Relaxed structures from a DFT study of an adatom of Al on free-standing monolayer 2H-WSe2

They can include metastable forms and reference structures, such as a clean host or a free molecule. Learned potentials proposed many of the starting structures, and made any amorphous part.

A slab (AlSe72W36, charge -2, net moment 1 μB), relaxed in r2SCAN+rVV10:
109
Lattice="19.7951 0 0 -9.8975 17.143 0 0 0 19" pbc="T T F"
Se 8.251 16.146 6.848
Se 3.311 1.909 7.048
Se 6.603 1.901 7.04
Se 9.896 1.901 7.039
Se 13.182 1.913 7.04
Se 1.644 4.759 7.035
Se 4.949 4.766 7.044
Se 8.249 4.763 7.032
Se 11.549 4.766 7.043
Se 14.855 4.757 7.036
Se 3.299 7.613 7.045
Se 6.597 7.623 7.039
Se 9.901 7.622 7.039
Se 13.2 7.61 7.047
Se -4.946 10.468 7.044
Se -1.647 10.46 7.041
Se 1.653 10.47 7.043
Se 4.95 10.481 7.034
Se 8.25 10.48 7.037
Se 11.55 10.481 7.035
Se -6.604 13.337 7.036
Se -3.3 13.326 7.046
Se 0.008 13.326 7.045
Se 3.312 13.339 7.036
Se -4.946 16.183 7.027
Se -1.646 16.186 7.042
Se 1.653 16.184 7.027
Se 0.008 1.855 7.129
Se 16.488 1.863 7.126
Se -1.646 4.709 7.093
Se -3.293 7.593 7.062
Se 0.001 7.596 7.059
Se 6.622 13.348 7.062
Se 9.888 13.343 7.054
Se -8.27 16.219 7.087
Se 4.983 16.229 7.095
W 3.355 0.018 8.713
W 13.141 0.032 8.713
W 1.714 2.906 8.723
W 4.961 2.861 8.706
W 8.251 2.863 8.699
W 11.538 2.859 8.706
W 14.773 2.9 8.723
W 0.025 5.693 8.731
W 3.288 5.71 8.713
W 6.608 5.715 8.7
W 9.892 5.713 8.7
W 13.21 5.704 8.713
W 16.478 5.686 8.732
W -1.644 8.566 8.717
W 1.656 8.566 8.71
W 4.946 8.58 8.702
W 8.25 8.575 8.7
W 11.551 8.58 8.702
W 14.846 8.563 8.71
W -6.6 11.43 8.703
W -3.29 11.415 8.705
W -0.003 11.415 8.705
W 3.306 11.431 8.703
W 6.599 11.413 8.703
W 9.9 11.417 8.703
W -8.242 14.275 8.708
W -4.955 14.289 8.704
W -1.645 14.279 8.702
W 1.662 14.289 8.703
W 4.949 14.279 8.707
W 8.264 14.411 8.718
W 6.824 17.007 8.726
W 9.689 16.986 8.726
W -3.306 17.129 8.703
W 0.012 17.131 8.702
W 18.144 2.834 8.773
Se -8.257 16.2 10.343
Se 4.97 16.209 10.334
Se 0.073 1.823 10.383
Se 16.423 1.829 10.386
Se 3.338 1.908 10.381
Se 6.61 1.901 10.363
Se 9.888 1.901 10.365
Se 13.156 1.912 10.389
Se -1.645 4.778 10.418
Se 1.669 4.771 10.418
Se 4.962 4.768 10.368
Se 8.249 4.763 10.367
Se 11.536 4.767 10.369
Se 14.83 4.768 10.417
Se -3.302 7.617 10.377
Se 0.01 7.619 10.38
Se 3.308 7.62 10.371
Se 6.6 7.623 10.361
Se 9.898 7.622 10.361
Se 13.192 7.618 10.369
Se -4.949 10.475 10.366
Se -1.647 10.472 10.376
Se 1.656 10.477 10.367
Se 4.95 10.48 10.371
Se 8.25 10.476 10.367
Se 11.549 10.48 10.37
Se -6.6 13.333 10.372
Se -3.299 13.328 10.361
Se 0.007 13.328 10.361
Se 3.308 13.335 10.372
Se 6.615 13.337 10.357
Se 9.895 13.332 10.366
Se -4.936 16.178 10.386
Se -1.646 16.186 10.362
Se 1.643 16.18 10.385
Se 8.25 16.137 10.616
Al 18.153 2.644 12.152

A slab (AlSe72W36, charge -2, net moment 3 μB), relaxed in r2SCAN+rVV10:
109
Lattice="19.7951 0 0 -9.8975 17.143 0 0 0 19" pbc="T T F"
Se 0.006 1.907 6.578
Se 3.298 1.908 6.605
Se 6.599 1.907 6.602
Se 9.9 1.907 6.605
Se 13.192 1.907 6.578
Se 16.496 1.909 6.624
Se -1.65 4.769 6.585
Se 1.646 4.761 6.607
Se 4.949 4.764 6.603
Se 8.249 4.764 6.602
Se 11.552 4.761 6.607
Se 14.848 4.769 6.585
Se -3.298 7.615 6.608
Se 0.001 7.62 6.605
Se 3.299 7.623 6.598
Se 6.599 7.623 6.603
Se 9.899 7.623 6.598
Se 13.197 7.62 6.605
Se -4.948 10.478 6.606
Se -1.649 10.478 6.607
Se 1.649 10.479 6.607
Se 4.95 10.481 6.602
Se 8.248 10.481 6.602
Se 11.549 10.479 6.606
Se -6.598 13.338 6.602
Se -3.298 13.336 6.609
Se 0.001 13.338 6.602
Se 3.3 13.338 6.604
Se 6.599 13.342 6.6
Se 9.898 13.338 6.604
Se -8.254 16.196 6.611
Se -4.948 16.193 6.605
Se -1.649 16.193 6.605
Se 1.657 16.196 6.612
Se 4.944 16.191 6.588
Se 8.254 16.191 6.588
W 3.301 0.003 8.267
W 6.599 0.006 8.267
W 9.897 0.003 8.267
W 13.216 0.025 8.265
W 19.778 0.025 8.265
W 1.636 2.848 8.264
W 11.562 2.847 8.263
W -1.602 2.88 8.252
W 4.951 2.859 8.265
W 8.247 2.859 8.265
W 14.801 2.879 8.252
W -0.012 5.712 8.264
W 3.301 5.725 8.263
W 6.599 5.716 8.263
W 9.896 5.725 8.263
W 13.21 5.712 8.263
W 16.497 5.698 8.264
W -4.948 8.571 8.267
W -1.649 8.571 8.267
W 1.655 8.57 8.265
W 4.945 8.574 8.264
W 8.253 8.574 8.263
W 11.543 8.57 8.265
W -6.597 11.438 8.267
W -3.298 11.429 8.268
W 0 11.438 8.268
W 3.302 11.433 8.265
W 6.599 11.437 8.263
W 9.896 11.433 8.265
W -8.245 14.284 8.267
W -4.954 14.288 8.269
W -1.643 14.288 8.269
W 1.648 14.284 8.267
W 4.951 14.295 8.263
W 8.247 14.295 8.263
W 6.599 17.103 8.252
Se -0.006 1.912 9.949
Se 3.296 1.909 9.927
Se 6.599 1.91 9.929
Se 9.902 1.909 9.927
Se 13.204 1.912 9.95
Se 16.497 1.911 9.929
Se -1.652 4.756 9.943
Se 1.648 4.762 9.923
Se 4.948 4.766 9.925
Se 8.25 4.766 9.925
Se 11.55 4.762 9.922
Se 14.849 4.756 9.943
Se -3.299 7.61 9.926
Se 0.001 7.617 9.927
Se 3.3 7.622 9.93
Se 6.599 7.623 9.924
Se 9.898 7.622 9.93
Se 13.197 7.617 9.927
Se -4.949 10.477 9.929
Se -1.648 10.477 9.93
Se 1.652 10.477 9.925
Se 4.952 10.481 9.926
Se 8.246 10.481 9.926
Se 11.547 10.477 9.925
Se -6.599 13.338 9.934
Se -3.299 13.336 9.929
Se 0.002 13.338 9.934
Se 3.303 13.339 9.927
Se 6.599 13.341 9.928
Se 9.895 13.339 9.927
Se -8.258 16.198 9.922
Se -4.949 16.195 9.93
Se -1.649 16.195 9.93
Se 1.661 16.199 9.922
Se 4.954 16.198 9.94
Se 8.244 16.198 9.939
Al 16.506 2.005 12.422

A slab (AlSe72W36, charge -2, net moment 1 μB), relaxed in r2SCAN+rVV10:
109
Lattice="19.7951 0 0 -9.8975 17.143 0 0 0 19" pbc="T T F"
Se 8.248 16.15 6.85
Se 3.315 1.914 7.044
Se 6.602 1.904 7.041
Se 9.895 1.904 7.041
Se 13.184 1.913 7.047
Se 1.643 4.761 7.038
Se 4.949 4.769 7.045
Se 8.249 4.765 7.033
Se 11.549 4.769 7.045
Se 14.854 4.762 7.037
Se 3.298 7.614 7.048
Se 6.597 7.625 7.041
Se 9.901 7.626 7.041
Se 13.2 7.615 7.047
Se -4.949 10.472 7.045
Se -1.649 10.462 7.043
Se 1.65 10.471 7.046
Se 4.948 10.484 7.036
Se 8.248 10.483 7.039
Se 11.549 10.484 7.035
Se -6.608 13.341 7.037
Se -3.304 13.328 7.047
Se 0.005 13.328 7.047
Se 3.308 13.34 7.037
Se -4.949 16.187 7.029
Se -1.65 16.189 7.044
Se 1.65 16.186 7.028
Se 0.01 1.863 7.13
Se 16.489 1.859 7.131
Se -1.65 4.712 7.095
Se -3.296 7.598 7.062
Se -0.003 7.596 7.063
Se 6.614 13.348 7.058
Se 9.88 13.35 7.061
Se -8.276 16.229 7.094
Se 4.975 16.225 7.091
W 3.358 0.031 8.715
W 13.141 0.026 8.715
W 1.723 2.905 8.725
W 4.96 2.863 8.708
W 8.248 2.866 8.701
W 11.537 2.863 8.708
W 14.779 2.907 8.725
W 0.021 5.691 8.734
W 3.287 5.709 8.715
W 6.607 5.717 8.702
W 9.891 5.718 8.702
W 13.21 5.711 8.715
W 16.475 5.694 8.733
W -1.65 8.568 8.719
W 1.653 8.566 8.712
W 4.946 8.583 8.704
W 8.249 8.577 8.701
W 11.553 8.582 8.704
W 14.843 8.567 8.712
W -6.602 11.433 8.704
W -3.293 11.417 8.707
W -0.006 11.417 8.707
W 3.304 11.433 8.704
W 6.598 11.42 8.705
W 9.9 11.418 8.705
W -8.244 14.281 8.709
W -4.958 14.292 8.705
W -1.65 14.282 8.704
W 1.659 14.292 8.705
W 4.945 14.279 8.709
W 8.243 14.413 8.719
W 6.812 16.993 8.728
W 9.68 17.001 8.728
W -3.309 17.133 8.704
W 0.01 17.133 8.704
W 18.147 2.837 8.775
Se -8.263 16.209 10.339
Se 4.962 16.205 10.342
Se 0.075 1.829 10.385
Se 16.423 1.827 10.384
Se 3.342 1.913 10.389
Se 6.61 1.904 10.366
Se 9.888 1.904 10.365
Se 13.158 1.912 10.386
Se -1.65 4.78 10.42
Se 1.668 4.772 10.419
Se 4.962 4.77 10.37
Se 8.249 4.766 10.368
Se 11.536 4.771 10.37
Se 14.829 4.773 10.42
Se -3.305 7.621 10.381
Se 0.006 7.621 10.381
Se 3.307 7.621 10.371
Se 6.6 7.625 10.363
Se 9.898 7.626 10.363
Se 13.191 7.622 10.372
Se -4.952 10.479 10.369
Se -1.649 10.474 10.378
Se 1.653 10.479 10.368
Se 4.949 10.483 10.372
Se 8.248 10.48 10.368
Se 11.548 10.483 10.372
Se -6.604 13.337 10.374
Se -3.302 13.331 10.363
Se 0.003 13.331 10.362
Se 3.305 13.336 10.374
Se 6.607 13.337 10.365
Se 9.887 13.339 10.361
Se -4.939 16.182 10.387
Se -1.65 16.189 10.363
Se 1.64 16.182 10.387
Se 8.248 16.14 10.617
Al 18.143 2.643 12.15

A slab (AlSe72W36, charge +1), relaxed in HSE06:
109
Lattice="19.7233 0 0 -9.8616 17.0809 0 0 0 19" pbc="T T F"
Se 6.574 1.895 6.85
Se 9.862 1.895 6.843
Se 13.15 1.895 6.85
Se 4.932 4.739 6.85
Se 8.218 4.741 6.841
Se 11.505 4.741 6.841
Se 14.792 4.739 6.85
Se -3.287 7.586 6.846
Se 3.288 7.586 6.846
Se 6.575 7.587 6.843
Se 9.862 7.587 6.841
Se 13.149 7.587 6.843
Se -4.932 10.435 6.846
Se -1.644 10.434 6.845
Se 1.645 10.434 6.845
Se 4.933 10.435 6.846
Se 8.22 10.435 6.85
Se 11.504 10.435 6.85
Se 0 13.282 6.845
Se -1.645 16.129 6.846
Se 1.645 16.129 6.846
Se 0 1.88 6.904
Se 3.288 1.894 6.865
Se 16.435 1.894 6.864
Se -1.645 4.731 6.862
Se 1.646 4.731 6.862
Se 0 7.58 6.851
Se -6.583 13.284 6.863
Se -3.293 13.285 6.851
Se 3.294 13.285 6.851
Se 6.584 13.284 6.862
Se 9.862 13.28 6.865
Se -8.23 16.134 6.904
Se -4.938 16.134 6.863
Se 4.938 16.134 6.862
Se 8.23 16.134 6.904
W 3.3 0.014 8.538
W 6.58 -0.001 8.515
W 13.144 -0.001 8.514
W 16.423 0.014 8.538
W 1.666 2.845 8.538
W 4.938 2.847 8.52
W 8.221 2.845 8.506
W 11.503 2.845 8.506
W 14.786 2.847 8.52
W 18.058 2.845 8.538
W 0 5.685 8.521
W 3.292 5.693 8.514
W 6.578 5.691 8.506
W 9.862 5.69 8.503
W 13.146 5.691 8.506
W 16.431 5.693 8.514
W -1.645 8.536 8.509
W 1.645 8.536 8.509
W 4.932 8.536 8.507
W 8.219 8.533 8.506
W 11.505 8.533 8.507
W 14.791 8.536 8.507
W -3.288 11.383 8.509
W 0 11.383 8.506
W 3.289 11.383 8.509
W 6.574 11.378 8.514
W 9.862 11.375 8.52
W 13.149 11.378 8.515
W -4.934 14.232 8.521
W -1.643 14.231 8.509
W 1.644 14.231 8.509
W 4.935 14.232 8.521
W 8.227 14.21 8.538
W 11.497 14.21 8.538
W 0 17.079 8.507
W 9.862 17.077 8.579
Se 0 1.947 10.21
Se 3.315 1.91 10.203
Se 6.588 1.898 10.176
Se 9.862 1.896 10.169
Se 13.136 1.898 10.176
Se 16.408 1.91 10.202
Se 8.222 4.743 10.168
Se 11.502 4.743 10.168
Se -1.654 4.759 10.185
Se 1.655 4.759 10.185
Se 4.941 4.75 10.176
Se 14.782 4.75 10.176
Se -3.29 7.593 10.172
Se 0 7.593 10.173
Se 3.29 7.593 10.172
Se 6.576 7.587 10.169
Se 9.862 7.583 10.168
Se 13.148 7.587 10.169
Se -4.927 10.429 10.172
Se -1.643 10.435 10.169
Se 1.643 10.435 10.169
Se 4.927 10.429 10.172
Se 8.215 10.421 10.176
Se 11.508 10.421 10.176
Se 9.862 13.249 10.202
Se -6.564 13.263 10.185
Se -3.282 13.278 10.173
Se 0 13.28 10.169
Se 3.283 13.279 10.173
Se 6.564 13.263 10.185
Se -8.172 16.101 10.21
Se -4.91 16.128 10.186
Se -1.637 16.128 10.172
Se 1.637 16.128 10.172
Se 4.91 16.128 10.185
Se 8.172 16.101 10.21
Al 9.862 17.076 12.159

A slab (AlSe72W36, net moment 1 μB), relaxed in HSE06:
109
Lattice="19.7233 0 0 -9.8616 17.0809 0 0 0 19" pbc="T T F"
Se 0 1.884 6.847
Se 3.281 1.896 6.835
Se 6.574 1.899 6.822
Se 9.862 1.898 6.817
Se 13.149 1.898 6.822
Se 16.443 1.896 6.835
Se -1.643 4.735 6.836
Se 1.643 4.735 6.836
Se 4.93 4.744 6.825
Se 8.218 4.746 6.819
Se 11.505 4.746 6.819
Se 14.794 4.744 6.825
Se -3.286 7.587 6.827
Se 0 7.583 6.828
Se 3.286 7.587 6.827
Se 6.575 7.591 6.823
Se 9.862 7.592 6.82
Se 13.148 7.591 6.823
Se -4.932 10.438 6.823
Se -1.644 10.435 6.824
Se 1.644 10.435 6.824
Se 4.933 10.438 6.823
Se 8.222 10.441 6.828
Se 11.502 10.441 6.828
Se -6.587 13.289 6.837
Se -3.294 13.285 6.827
Se 0 13.283 6.82
Se 3.294 13.285 6.827
Se 6.587 13.289 6.837
Se 9.862 13.278 6.804
Se -4.929 16.136 6.822
Se -1.643 16.13 6.819
Se 1.643 16.13 6.819
Se 4.93 16.136 6.822
Se -8.228 16.132 6.863
Se 8.228 16.132 6.863
W 0 0.015 8.534
W 3.311 0.006 8.493
W 6.579 0 8.484
W 9.862 0.001 8.48
W 13.145 0 8.484
W 16.413 0.006 8.493
W -1.64 2.841 8.505
W 1.64 2.841 8.505
W 4.935 2.848 8.489
W 8.221 2.847 8.481
W 11.503 2.847 8.481
W 14.789 2.849 8.489
W 0 5.69 8.496
W 3.29 5.691 8.491
W 6.576 5.692 8.484
W 9.862 5.694 8.482
W 13.148 5.692 8.484
W 16.433 5.691 8.49
W -4.931 8.54 8.485
W -1.642 8.537 8.487
W 1.642 8.537 8.487
W 4.932 8.54 8.485
W 8.221 8.538 8.485
W 11.503 8.538 8.485
W -3.288 11.383 8.485
W 0 11.386 8.484
W 3.289 11.383 8.485
W 6.574 11.382 8.488
W 9.862 11.399 8.494
W 13.15 11.382 8.488
W -4.932 14.246 8.49
W -1.642 14.233 8.482
W 1.642 14.233 8.483
W 4.932 14.246 8.49
W 8.261 14.203 8.5
W 11.463 14.203 8.5
Se 6.583 1.898 10.146
Se 9.862 1.898 10.143
Se 13.14 1.898 10.146
Se 8.221 4.744 10.144
Se 11.503 4.744 10.144
Se 14.787 4.746 10.15
Se -3.288 7.592 10.148
Se 3.289 7.592 10.148
Se 6.576 7.59 10.145
Se 9.862 7.588 10.147
Se 13.147 7.59 10.145
Se -4.93 10.436 10.149
Se -1.642 10.438 10.147
Se 1.643 10.438 10.147
Se 4.93 10.436 10.149
Se 8.218 10.433 10.15
Se 11.506 10.433 10.15
Se -6.577 13.277 10.147
Se -3.287 13.284 10.144
Se 0 13.284 10.145
Se 3.287 13.284 10.144
Se 6.577 13.277 10.147
Se -1.638 16.131 10.144
Se 1.639 16.131 10.144
Se 0 1.918 10.196
Se 3.3 1.901 10.161
Se 16.423 1.901 10.161
Se 4.937 4.746 10.15
Se -1.648 4.751 10.16
Se 1.649 4.751 10.16
Se 0 7.592 10.152
Se 9.862 13.273 10.202
Se -8.188 16.111 10.179
Se -4.911 16.135 10.157
Se 4.912 16.135 10.157
Se 8.188 16.111 10.179
Al 9.865 16.693 12.196

A slab (AlSe72W36, net moment 1 μB), relaxed in HSE06:
109
Lattice="19.7233 0 0 -9.8616 17.0809 0 0 0 19" pbc="T T F"
Se 0.002 1.89 6.895
Se 3.288 1.898 6.882
Se 6.574 1.898 6.872
Se 9.861 1.898 6.872
Se 13.148 1.898 6.882
Se 16.434 1.89 6.895
Se -1.644 4.741 6.881
Se 1.643 4.745 6.877
Se 4.93 4.744 6.873
Se 8.218 4.744 6.872
Se 11.505 4.744 6.873
Se 14.793 4.745 6.877
Se -3.288 7.591 6.877
Se 0 7.591 6.877
Se 3.286 7.592 6.877
Se 6.574 7.59 6.882
Se 9.862 7.59 6.882
Se 13.149 7.592 6.877
Se -4.934 10.44 6.881
Se -1.644 10.438 6.876
Se 1.646 10.439 6.881
Se 4.938 10.44 6.895
Se 8.218 10.43 6.885
Se 11.497 10.44 6.895
Se -6.58 13.29 6.894
Se -3.288 13.284 6.877
Se 0 13.284 6.877
Se 3.292 13.29 6.895
Se 6.579 13.288 6.935
Se 9.856 13.288 6.936
Se -8.212 16.135 6.886
Se -4.93 16.132 6.882
Se -1.644 16.132 6.872
Se 1.642 16.132 6.882
Se 4.925 16.135 6.886
Se 8.218 16.126 6.934
W 3.291 0.002 8.548
W 6.58 0.003 8.535
W 9.855 0.003 8.535
W 13.145 0.002 8.548
W -1.644 2.849 8.55
W 4.936 2.85 8.535
W 8.218 2.847 8.532
W 11.499 2.85 8.535
W 1.647 2.854 8.543
W 14.788 2.854 8.543
W -3.287 5.694 8.538
W -0.001 5.694 8.538
W 3.289 5.692 8.536
W 6.574 5.687 8.535
W 9.862 5.687 8.535
W 13.146 5.692 8.536
W -4.93 8.54 8.538
W -1.644 8.54 8.536
W 1.642 8.54 8.538
W 4.926 8.534 8.543
W 8.218 8.535 8.548
W 11.509 8.534 8.543
W -6.572 11.386 8.55
W -3.287 11.386 8.538
W -0.001 11.386 8.538
W 3.284 11.385 8.55
W -4.924 14.233 8.543
W -1.644 14.236 8.536
W 1.635 14.234 8.543
W 0.039 0.002 8.564
W 16.397 0.001 8.564
W 6.594 11.351 8.564
W 9.842 11.35 8.564
W 8.217 14.237 8.596
W -8.196 14.267 8.564
W 4.909 14.267 8.564
Se 0.01 1.915 10.209
Se 3.297 1.908 10.2
Se 6.578 1.9 10.195
Se 9.858 1.9 10.195
Se 13.138 1.908 10.2
Se 16.425 1.915 10.209
Se 4.932 4.743 10.197
Se 8.218 4.74 10.195
Se 11.504 4.743 10.197
Se -1.644 4.752 10.202
Se 1.645 4.752 10.2
Se 14.79 4.752 10.2
Se -3.286 7.592 10.198
Se -0.002 7.592 10.198
Se 3.282 7.586 10.2
Se 6.57 7.577 10.2
Se 9.866 7.577 10.2
Se 13.153 7.586 10.2
Se -4.924 10.434 10.202
Se -1.644 10.437 10.198
Se 1.636 10.434 10.202
Se 4.921 10.421 10.208
Se 8.218 10.4 10.236
Se 11.514 10.421 10.209
Se -6.554 13.285 10.209
Se -3.28 13.283 10.199
Se -0.007 13.283 10.2
Se 3.267 13.285 10.209
Se 6.526 13.258 10.227
Se 9.909 13.258 10.226
Se -4.917 16.135 10.2
Se -1.644 16.133 10.197
Se 1.629 16.135 10.2
Se -8.186 16.15 10.235
Se 4.899 16.15 10.235
Se 8.218 16.187 10.229
Al 8.218 14.231 12.128

A slab (AlSe72W36, net moment 1 μB), relaxed in HSE06:
109
Lattice="19.7233 0 0 -9.8616 17.0809 0 0 0 19" pbc="T T F"
Se 3.299 1.887 6.841
Se 16.425 1.887 6.842
Se 8.22 4.742 6.846
Se 11.504 4.742 6.846
Se -3.288 7.59 6.847
Se 3.289 7.59 6.847
Se 6.575 7.588 6.845
Se 9.862 7.59 6.845
Se 13.149 7.588 6.845
Se -4.932 10.44 6.848
Se -1.644 10.439 6.848
Se 1.644 10.439 6.848
Se 4.932 10.44 6.848
Se 8.217 10.438 6.847
Se 11.506 10.438 6.847
Se 0 1.899 6.91
Se 6.571 1.898 6.859
Se 9.862 1.896 6.851
Se 13.153 1.898 6.859
Se -1.65 4.739 6.856
Se 1.65 4.739 6.857
Se 4.933 4.739 6.851
Se 14.791 4.739 6.851
Se 0 7.582 6.854
Se -6.58 13.288 6.858
Se -3.292 13.289 6.855
Se 0 13.287 6.851
Se 3.292 13.289 6.855
Se 6.58 13.288 6.858
Se 9.862 13.291 6.867
Se -8.229 16.146 6.892
Se -4.939 16.137 6.866
Se -1.645 16.133 6.853
Se 1.646 16.133 6.853
Se 4.939 16.137 6.867
Se 8.23 16.146 6.892
W 3.291 0.021 8.538
W 6.578 0 8.519
W 9.862 -0.001 8.514
W 13.146 0 8.52
W 16.433 0.021 8.538
W 1.714 2.844 8.524
W 4.923 2.843 8.522
W 8.221 2.848 8.512
W 11.503 2.848 8.512
W 14.801 2.843 8.522
W 18.011 2.845 8.524
W 0 5.684 8.516
W 3.295 5.695 8.511
W 6.579 5.691 8.509
W 9.862 5.692 8.507
W 13.145 5.691 8.509
W 16.428 5.696 8.511
W -1.644 8.542 8.509
W 1.645 8.542 8.509
W 4.934 8.54 8.507
W 8.217 8.539 8.507
W 11.506 8.539 8.507
W 14.79 8.54 8.507
W -3.288 11.387 8.511
W 0 11.387 8.51
W 3.288 11.387 8.511
W 6.576 11.383 8.513
W 9.862 11.375 8.515
W 13.148 11.383 8.513
W -8.215 14.228 8.529
W -4.934 14.233 8.522
W -1.644 14.235 8.514
W 1.645 14.235 8.514
W 4.934 14.233 8.522
W 8.216 14.228 8.529
W 9.862 17.074 8.574
Se 3.307 1.9 10.222
Se 6.579 1.901 10.177
Se 9.862 1.898 10.174
Se 13.144 1.902 10.177
Se 16.417 1.9 10.222
Se 0 1.954 10.206
Se 8.221 4.746 10.172
Se 11.502 4.746 10.172
Se -1.659 4.756 10.177
Se 1.659 4.756 10.176
Se 4.938 4.752 10.176
Se 14.786 4.752 10.176
Se -3.291 7.595 10.17
Se 0 7.59 10.168
Se 3.291 7.595 10.17
Se 6.576 7.59 10.169
Se 9.862 7.59 10.168
Se 13.148 7.59 10.169
Se -4.93 10.434 10.172
Se -1.643 10.438 10.172
Se 1.644 10.438 10.172
Se 4.93 10.434 10.172
Se 8.216 10.429 10.174
Se 11.508 10.429 10.174
Se -6.567 13.271 10.186
Se -3.285 13.282 10.176
Se 0 13.282 10.173
Se 3.285 13.282 10.176
Se 6.568 13.271 10.186
Se 9.862 13.264 10.185
Se -8.183 16.115 10.216
Se -4.918 16.132 10.186
Se -1.64 16.13 10.178
Se 1.64 16.13 10.178
Se 4.918 16.132 10.187
Se 8.183 16.115 10.216
Al -0.002 0.232 12.159

A slab (AlSe72W36, charge -1, net moment 2 μB), relaxed in HSE06:
109
Lattice="19.7233 0 0 -9.8616 17.0809 0 0 0 19" pbc="T T F"
Se 0 1.939 6.822
Se 9.862 13.252 6.836
Se 3.27 1.906 6.87
Se 6.569 1.895 6.857
Se 9.862 1.896 6.851
Se 13.155 1.895 6.857
Se 16.453 1.906 6.87
Se -1.644 4.75 6.873
Se 4.926 4.745 6.86
Se 8.217 4.74 6.857
Se 11.507 4.74 6.857
Se 14.797 4.745 6.86
Se 1.644 4.75 6.873
Se -3.284 7.594 6.859
Se 0 7.597 6.859
Se 3.285 7.593 6.858
Se 6.572 7.588 6.859
Se 9.862 7.584 6.853
Se 13.151 7.588 6.859
Se -4.931 10.438 6.861
Se -1.643 10.441 6.861
Se 1.644 10.441 6.861
Se 4.932 10.438 6.86
Se 8.218 10.429 6.865
Se 11.506 10.429 6.865
Se -6.577 13.277 6.852
Se -3.296 13.291 6.867
Se 0 13.285 6.854
Se 3.296 13.291 6.867
Se 6.578 13.277 6.852
Se -8.253 16.117 6.92
Se -4.943 16.138 6.86
Se -1.646 16.132 6.857
Se 1.646 16.132 6.857
Se 4.944 16.138 6.86
Se 8.253 16.118 6.92
W 3.301 0.02 8.525
W 6.573 -0.002 8.518
W 9.862 0.005 8.516
W 13.151 -0.002 8.518
W 16.422 0.019 8.525
W 0 0.149 8.55
W -1.614 2.848 8.537
W 1.614 2.848 8.537
W 4.931 2.85 8.522
W 8.219 2.839 8.516
W 11.505 2.839 8.516
W 14.793 2.85 8.522
W -3.291 5.703 8.524
W 0 5.713 8.528
W 3.291 5.703 8.524
W 6.573 5.69 8.518
W 9.862 5.691 8.516
W 13.151 5.69 8.518
W -4.927 8.539 8.52
W -1.643 8.542 8.522
W 1.643 8.542 8.522
W 4.927 8.539 8.52
W 8.223 8.524 8.519
W 11.501 8.524 8.519
W -6.57 11.388 8.523
W -3.288 11.388 8.521
W 0 11.394 8.52
W 3.289 11.388 8.521
W 6.57 11.388 8.523
W 9.862 11.387 8.527
W 8.246 14.137 8.531
W 11.478 14.136 8.531
W -4.949 14.239 8.525
W -1.638 14.234 8.518
W 1.638 14.234 8.518
W 4.949 14.239 8.525
Se 3.288 1.909 10.191
Se 6.576 1.895 10.179
Se 9.862 1.897 10.179
Se 13.147 1.895 10.179
Se 16.435 1.909 10.191
Se 4.933 4.746 10.182
Se 8.219 4.738 10.176
Se 11.504 4.738 10.176
Se 14.791 4.747 10.182
Se -1.648 4.763 10.189
Se 1.648 4.763 10.189
Se -3.287 7.597 10.185
Se 0 7.603 10.19
Se 3.287 7.597 10.185
Se 6.573 7.587 10.178
Se 9.862 7.58 10.183
Se 13.15 7.587 10.178
Se -4.929 10.436 10.181
Se -1.643 10.442 10.181
Se 1.643 10.442 10.181
Se 4.93 10.436 10.181
Se 8.214 10.422 10.181
Se 11.509 10.422 10.181
Se 9.862 13.244 10.232
Se -6.569 13.268 10.201
Se -3.29 13.29 10.175
Se 0 13.287 10.184
Se 3.291 13.29 10.175
Se 6.569 13.268 10.2
Se -8.223 16.101 10.175
Se -4.929 16.138 10.186
Se -1.643 16.134 10.177
Se 1.643 16.134 10.177
Se 4.93 16.138 10.185
Se 8.223 16.102 10.175
Se 0 1.963 10.28
Al 9.862 16.69 12.178
